Relaxed point defects in ZrNbC2 (R-3m)

Each is one defect in a periodic cell, named by the atoms that it adds and removes. Nearby atoms may have rearranged, and its site needn't be the most stable one. Unless it was free, the lattice is the bulk crystal's, which may come from another functional.

Se in place of one C atom (C29Nb15SeZr15), relaxed in r2SCAN:
60
Lattice="-4.8603 8.4183 0 8.1005 -0.9354 -5.3127 -8.1005 -0.9354 -5.3127" pbc="T T T"
Zr -4.855 6.549 -10.585
C -1.625 -0.924 -9.23
C 1.637 -0.926 -9.233
C -3.234 1.874 -9.236
C -4.857 4.663 -9.234
Nb -0.005 0.267 -8.052
Nb -6.697 5.481 -8.063
Nb -3.011 5.479 -8.056
Nb -3.234 -0.008 -7.988
Nb -4.858 2.823 -7.986
Nb -1.623 2.803 -7.972
Nb 1.633 2.845 -7.935
Nb 0.042 5.603 -7.942
Se -4.855 6.551 -6.753
C -4.858 0.937 -6.691
C 1.612 0.949 -6.692
C -1.604 0.953 -6.693
C -6.472 3.743 -6.715
C -3.238 3.736 -6.707
C 0.013 3.749 -6.701
C -1.62 6.532 -6.699
C -8.094 6.552 -6.716
Zr -4.861 -0.934 -5.341
Zr 4.867 -0.928 -5.343
Zr -6.478 1.87 -5.344
Zr -3.233 1.873 -5.324
Zr 0.008 1.884 -5.303
Zr 3.25 1.887 -5.315
Zr -8.098 4.678 -5.315
Zr -1.612 4.667 -5.308
Zr 1.623 4.663 -5.321
Zr -1.717 -0.866 -5.178
Zr 1.727 -0.865 -5.18
Zr -4.85 4.561 -5.173
C -8.088 2.844 -3.978
C -9.678 5.605 -3.978
C -0.038 5.592 -3.965
C -3.266 0.019 -3.901
C 0.003 0.007 -3.911
C 3.274 0.025 -3.902
C -4.854 2.773 -3.899
C -1.628 2.794 -3.919
C 1.626 2.802 -3.918
C -6.466 5.624 -3.923
C -3.243 5.615 -3.923
Nb -4.865 0.933 -2.666
Nb -0.015 3.707 -2.667
Nb -1.601 0.963 -2.637
Nb 1.622 0.96 -2.642
Nb -3.218 3.73 -2.634
Nb -1.654 6.53 -2.638
Nb -4.862 6.553 -2.63
C -3.234 1.872 -1.378
C 0.004 1.869 -1.378
C -4.857 4.681 -1.377
C -1.627 4.674 -1.393
C -6.475 7.487 -1.378
C -3.236 7.487 -1.377
Zr -1.626 2.817 -0.03
Zr -3.243 5.596 -0.023
